Relaxed surfaces of TiMg2Ir3 (P-3m1)

Miller indices refer to the conventional cell with roughly a = 4.4 Å, c = 5.3 Å. A slab's termination, or an adsorbate's site, needn't be the most stable one. Unless it was free, the lattice is the bulk crystal's, which may come from another functional.

A (0001) slab (18 Ir, 12 Mg and 6 Ti atoms), relaxed in r2SCAN:
36
Lattice="4.3527 0 0 0 7.539 0 0 0 30.7322" pbc="T T F"
Mg 2.176 1.635 7.849
Ir 0 0.107 7.871
Mg 0 4.897 8.109
Ir 2.176 6.295 9.114
Ir 0 2.458 9.172
Ti 2.176 3.826 9.984
Ti 0 7.489 10.163
Ir 2.176 1.277 10.864
Ir 0 4.999 10.852
Mg 0 2.507 11.845
Mg 2.176 6.279 11.833
Ir 2.176 3.768 12.655
Ir 0 7.527 12.76
Mg 2.176 1.268 13.542
Mg 0 5.008 13.536
Ir 0 2.51 14.518
Ir 2.176 6.284 14.518
Ti 2.176 3.772 15.345
Ti 0 7.537 15.388
Ir 2.176 1.26 16.215
Ir 0 5.024 16.215
Mg 0 2.502 17.19
Mg 2.176 6.301 17.196
Ir 2.176 3.782 17.972
Ir 0 0.002 18.077
Mg 2.176 1.262 18.888
Mg 0 5.03 18.9
Ir 0 2.493 19.869
Ir 2.176 6.31 19.88
Ti 2.176 3.819 20.569
Ti 0 7.483 20.748
Ir 2.176 1.311 21.56
Ir 0 5.014 21.618
Mg 2.176 6.412 22.624
Mg 0 2.135 22.883
Ir 2.176 3.662 22.861

A (0001) slab (9 Ir, 6 Mg and 3 Ti atoms), relaxed in r2SCAN with the first 8 atoms held:
18
Lattice="4.3527 0 0 -2.1763 3.7695 0 0 0 29.8824" pbc="T T F"
Mg 0 2.513 11.844
Ir 0 0 12.694
Mg 2.176 1.257 13.544
Ir 0 2.513 14.52
Ti 0 0 15.366
Ir 2.176 1.257 16.213
Mg 0 2.513 17.188
Ir 0 0 18.038
Ir 0 0 7.669
Mg 2.176 1.257 8.149
Ir 0 2.513 9.173
Ti 0 0 10.016
Ir 2.176 1.257 10.878
Mg 2.176 1.257 18.874
Ir 0 2.513 19.88
Ti 0 0 20.71
Ir 2.176 1.257 21.49
Mg 0 2.513 22.603

A (10-12) slab (15 Ir, 10 Mg and 5 Ti atoms), relaxed in r2SCAN:
30
Lattice="4.3527 0 0 0 9.241 0 0 0 23.4919" pbc="T T F"
Mg 2.176 3.128 7.044
Mg 2.176 0.026 7.203
Ir 0 1.655 7.535
Ir 0 4.653 7.503
Ir 0 7.625 7.485
Ti 2.176 6.147 7.56
Ti 0 3.078 9.525
Ir 2.176 4.578 9.537
Mg 0 9.235 9.532
Ir 2.176 1.568 9.583
Mg 0 6.191 9.649
Ir 2.176 7.748 9.588
Ti 2.176 0.015 11.746
Ir 0 1.519 11.712
Ir 0 4.636 11.746
Mg 2.176 6.161 11.715
Mg 2.176 3.11 11.776
Ir 0 7.752 11.78
Mg 0 3.08 13.843
Ir 2.176 1.523 13.904
Ir 2.176 7.703 13.909
Mg 0 0.036 13.959
Ir 2.176 4.693 13.955
Ti 0 6.193 13.967
Ti 2.176 3.125 15.932
Ir 0 1.647 16.007
Ir 0 4.618 15.989
Ir 0 7.617 15.957
Mg 2.176 0.004 16.289
Mg 2.176 6.144 16.448

A (11-20) slab (15 Ir, 10 Mg and 5 Ti atoms), relaxed in r2SCAN:
30
Lattice="5.3441 0 0 0 7.539 0 0 0 23.4053" pbc="T T F"
Mg 3.519 2.506 7.071
Mg 1.825 5.033 7.071
Ti 0 0 7.505
Ir 2.672 0 7.489
Ir 0.818 2.495 7.465
Ir 4.526 5.044 7.465
Ir 4.463 1.266 9.542
Ti 0 3.77 9.469
Ir 2.672 3.77 9.472
Ir 0.882 6.273 9.542
Mg 1.811 1.282 9.567
Mg 3.533 6.257 9.567
Ti 0 0 11.703
Ir 2.672 0 11.703
Ir 0.819 2.513 11.703
Mg 3.494 2.551 11.703
Mg 1.85 4.988 11.703
Ir 4.525 5.026 11.703
Mg 1.811 1.282 13.839
Mg 3.533 6.257 13.839
Ir 4.463 1.266 13.864
Ti 0 3.77 13.936
Ir 2.672 3.77 13.933
Ir 0.882 6.273 13.864
Ti 0 0 15.9
Ir 2.672 0 15.916
Ir 0.818 2.495 15.94
Ir 4.526 5.044 15.94
Mg 3.519 2.506 16.334
Mg 1.825 5.033 16.334

A (10-13) slab (42 Ir, 28 Mg and 14 Ti atoms), relaxed in r2SCAN:
84
Lattice="8.7053 0 0 2.1763 12.5077 0 0 0 25.974" pbc="T T F"
Mg 2.454 2.619 7.406
Mg 6.253 2.606 7.431
Ir 8.715 1.622 7.722
Ir 8.699 4.131 8.054
Ir 4.345 4.292 8.087
Ti 2.126 5.648 8.315
Ti 6.571 5.653 8.322
Ir 4.355 7.138 8.517
Ir 8.7 7.1 8.498
Mg 2.161 8.756 8.501
Mg 6.537 8.753 8.482
Mg 6.515 11.878 8.879
Mg 2.177 11.751 9.009
Ir 4.373 10.255 9.087
Ir 8.673 10.29 9.098
Ir 2.161 0.822 9.479
Ir 6.528 0.811 9.493
Ti 4.351 2.281 9.785
Ti 8.693 2.296 9.959
Ir 2.182 3.77 10.016
Ir 6.514 3.773 10.025
Mg 8.703 5.327 10.421
Mg 4.349 5.355 10.434
Ir 2.172 6.863 10.599
Ir 6.528 6.858 10.605
Mg 4.351 8.325 10.822
Mg 8.704 8.325 10.799
Ir 2.176 9.862 11.111
Ir 6.529 9.869 11.097
Ti 4.364 11.365 11.259
Ti 8.696 11.375 11.281
Ir 4.353 0.346 11.552
Ir 8.702 0.33 11.624
Mg 2.184 1.912 11.942
Mg 6.518 1.909 11.977
Ir 4.353 3.424 12.178
Ir 8.701 3.452 12.267
Mg 2.183 4.944 12.44
Mg 6.52 4.929 12.462
Ir 4.355 6.487 12.792
Ir 8.702 6.484 12.778
Ti 2.176 7.975 12.987
Ti 6.529 7.975 12.987
Ir 4.356 9.466 13.196
Ir 8.703 9.462 13.182
Mg 2.17 11.005 13.534
Mg 6.538 11.02 13.512
Ir 4.357 12.498 13.707
Ir 6.528 0.018 13.796
Mg 4.363 1.533 13.997
Mg 8.698 1.53 14.032
Ir 2.18 3.112 14.35
Ir 6.529 3.096 14.422
Ti 4.362 4.574 14.693
Ti 8.694 4.585 14.715
Ir 2.177 6.088 14.863
Ir 6.529 6.08 14.877
Mg 4.354 7.624 15.175
Mg 8.707 7.624 15.152
Ir 2.18 9.087 15.375
Ir 6.53 9.092 15.369
Mg 8.709 10.594 15.54
Mg 4.355 10.623 15.553
Ir 6.544 12.177 15.949
Ti 2.189 1.146 16.015
Ir 2.171 12.18 15.958
Ti 6.53 1.161 16.189
Ir 4.354 2.631 16.481
Ir 8.721 2.62 16.495
Ir 4.385 5.66 16.876
Ir 8.685 5.694 16.887
Mg 2.175 4.199 16.965
Mg 6.543 4.072 17.095
Mg 2.192 7.194 17.473
Mg 6.521 7.197 17.492
Ir 4.358 8.85 17.476
Ir 8.703 8.811 17.457
Ti 2.226 10.302 17.659
Ti 6.487 10.296 17.652
Ir 8.713 11.658 17.887
Ir 4.359 11.818 17.92
Ir 2.167 1.82 18.252
Mg 4.628 0.836 18.543
Mg 8.428 0.823 18.568

A (10-10) slab (12 Ir, 8 Mg and 4 Ti atoms), relaxed in r2SCAN:
24
Lattice="4.3527 0 0 0 5.3441 0 0 0 28.5216" pbc="T T F"
Mg 0 3.574 7.195
Ir 0 0.856 7.559
Ti 2.176 0.057 8.633
Ir 2.176 2.731 8.562
Mg 0 1.849 9.895
Ir 0 4.486 9.864
Ir 2.176 0.826 11.131
Mg 2.176 3.506 11.111
Ir 0 2.663 12.374
Ti 0 5.322 12.374
Mg 2.176 1.826 13.638
Ir 2.176 4.498 13.637
Ir 0 0.846 14.885
Mg 0 3.519 14.883
Ti 2.176 0.022 16.148
Ir 2.176 2.681 16.147
Mg 0 1.838 17.41
Ir 0 4.518 17.39
Mg 2.176 3.495 18.627
Ir 2.176 0.858 18.658
Ti 0 5.287 19.889
Ir 0 2.613 19.96
Ir 2.176 4.489 20.962
Mg 2.176 1.771 21.327

A (11-22) slab (21 Ir, 14 Mg and 7 Ti atoms), relaxed in r2SCAN:
42
Lattice="6.8924 0 0 0 7.539 0 0 0 25.898" pbc="T T F"
Mg 1.376 5.16 7.294
Ir 4.751 0.946 7.618
Ti 5.45 3.745 8.043
Ir 2.397 7.46 8.027
Mg 2.69 2.543 8.26
Ir 6.101 6.193 8.372
Mg 0.141 1.173 8.879
Ir 3.495 4.964 8.97
Ir 0.677 3.74 9.465
Ti 4.161 7.47 9.737
Ir 4.794 2.48 10.094
Mg 1.322 6.249 10.097
Ir 2.11 1.262 10.702
Mg 5.575 5.024 10.729
Ti 2.773 3.759 11.225
Ir 6.251 0.023 11.288
Mg 6.882 2.546 11.747
Ir 3.409 6.245 11.852
Mg 4.166 1.261 12.423
Ir 0.757 5.025 12.43
Ti 1.395 0 12.949
Ir 4.841 3.77 12.949
Ir 2.032 2.514 13.468
Mg 5.516 6.278 13.475
Ir 6.273 1.294 14.046
Mg 2.8 4.993 14.151
Ir 3.431 7.516 14.61
Ti 0.017 3.78 14.673
Mg 4.107 2.515 15.169
Ir 0.679 6.277 15.196
Mg 1.468 1.29 15.801
Ir 4.888 5.059 15.804
Ti 5.521 0.069 16.161
Ir 2.113 3.799 16.433
Ir 6.187 2.575 16.928
Mg 2.648 6.366 17.019
Ir 3.581 1.346 17.526
Mg 0.099 4.996 17.638
Ir 0.392 0.079 17.871
Ti 4.232 3.794 17.855
Ir 4.931 6.593 18.28
Mg 1.414 2.38 18.604

A (11-21) slab (18 Ir, 12 Mg and 6 Ti atoms), relaxed in r2SCAN with the first 14 atoms held:
36
Lattice="6.8924 0 0 2.7692 6.3116 0 0 0 26.4256" pbc="T T F"
Mg 6.874 2.99 11.013
Ir 6.256 5.588 11.381
Ti 2.769 1.809 11.7
Ir 2.051 4.342 12.02
Mg 5.556 0.628 12.388
Ir 4.841 3.162 12.708
Mg 4.125 5.697 13.029
Ir 7.631 1.983 13.397
Ti 6.913 4.516 13.716
Ir 3.425 0.737 14.035
Mg 2.808 3.335 14.403
Ir 8.985 5.869 14.724
Mg 5.5 2.092 15.044
Ir 4.882 4.69 15.412
Ir 7.765 6.033 7.629
Ti 4.206 2.736 7.863
Mg 7.004 1.548 8.144
Ir 3.265 5.094 8.076
Ir 6.188 4.028 8.587
Mg 2.672 0.244 8.857
Ir 2.125 2.834 9.337
Ti 8.313 5.39 9.821
Ir 4.805 1.6 9.982
Mg 4.209 4.228 10.385
Ir 0.728 0.475 10.671
Ti 1.395 0.918 15.762
Ir 7.605 3.453 16.056
Mg 6.966 6.1 16.352
Ir 3.456 2.318 16.811
Mg 2.744 4.823 17.226
Ir 6.237 1.125 17.439
Ti 5.583 3.64 17.623
Ir 4.862 6.232 17.939
Mg 1.311 2.401 18.613
Ir 7.334 4.939 18.579
Mg 4.199 1.213 19.114
